Relaxed structures: Zn0.5Cd0.5Se/Zn0.25Mg0.75Se on InP(001)

Each layer is strained to the substrate's lattice, and an alloy is one quasirandom cell.

A superlattice of the two layers (Cd12Mg17Se48Zn19), relaxed in r2SCAN:
96
Lattice="8.3226 0 0 0 8.3226 0 0 0 35.0771" pbc="T T T"
Zn 0.064 0.023 0.738
Cd 4.105 4.147 0.731
Cd 4.114 0.012 0.779
Cd 0.059 4.155 0.756
Se 6.373 0.102 2.16
Se 6.236 4.065 2.287
Se 1.962 8.315 2.307
Se 2.09 4.172 2.432
Zn 2.048 2.047 3.695
Zn 6.284 2.046 3.667
Zn 2.049 6.28 3.725
Cd 6.293 6.286 3.714
Se 4.169 1.958 4.973
Se 0.001 2.079 5.095
Se 4.054 6.352 5.119
Se 0.125 6.24 5.241
Zn 0.035 0.042 6.511
Zn 4.127 0.041 6.506
Zn 0.035 4.116 6.518
Cd 4.118 4.106 6.519
Se 6.243 0.006 7.787
Se 2.081 0.125 7.912
Se 6.359 4.162 7.918
Se 1.955 4.047 8.045
Zn 2.048 2.042 9.46
Cd 6.295 2.036 9.473
Cd 2.039 6.292 9.451
Cd 6.295 6.294 9.464
Se 4.05 2.082 10.864
Se 0.13 1.943 11.003
Se 4.165 6.228 11.003
Se 0.007 6.367 11.143
Cd 4.117 0.041 12.535
Cd 0.037 4.11 12.514
Zn 0.041 0.039 12.57
Cd 4.107 4.106 12.56
Se 6.342 0.137 13.966
Se 1.98 0.006 14.092
Se 6.251 4.037 14.089
Se 2.053 4.156 14.212
Zn 2.049 2.045 15.501
Zn 6.275 2.046 15.51
Zn 2.045 6.278 15.489
Cd 6.276 6.289 15.469
Se 4.154 2.051 16.815
Se 0.009 2.019 16.914
Se 4.047 6.26 16.895
Se 0.111 6.309 16.995
Mg 4.113 4.138 18.313
Zn 0.037 0.025 18.376
Mg 4.12 0.015 18.354
Mg 0.033 4.145 18.368
Se 6.221 4.167 19.75
Se 6.29 8.317 19.721
Se 2.024 0.021 19.857
Se 2.085 4.151 19.892
Mg 6.244 2.076 21.2
Mg 6.245 6.246 21.224
Zn 2.059 6.257 21.226
Zn 2.058 2.076 21.256
Se 4.108 2.075 22.63
Se 4.09 6.246 22.645
Se 0.034 2.082 22.65
Se 0.054 6.24 22.664
Mg 0.031 0.011 24.141
Mg 4.12 0.011 24.132
Mg 0.031 4.149 24.147
Mg 4.116 4.148 24.137
Se 6.238 4.162 25.59
Se 6.234 8.318 25.575
Se 2.079 0.053 25.67
Se 2.07 4.1 25.687
Zn 2.064 2.064 27.102
Mg 6.238 2.069 27.072
Mg 2.076 6.248 27.098
Mg 6.246 6.25 27.081
Se 0.052 2.033 28.532
Se 4.096 2.093 28.505
Se 4.16 6.224 28.555
Se 0.003 6.294 28.58
Zn 0.031 0.016 29.969
Mg 4.131 0.008 29.983
Mg 4.126 4.149 30.042
Mg 0.029 4.156 29.997
Se 6.306 0.016 31.344
Se 6.262 4.154 31.449
Se 2.014 8.317 31.454
Se 2.051 4.171 31.56
Zn 2.051 2.049 32.852
Mg 6.293 2.051 32.88
Zn 2.049 6.278 32.893
Mg 6.293 6.28 32.86
Se 4.099 2.061 34.199
Se 4.116 6.26 34.224
Se 0.089 1.983 34.331
Se 0.065 6.352 34.358
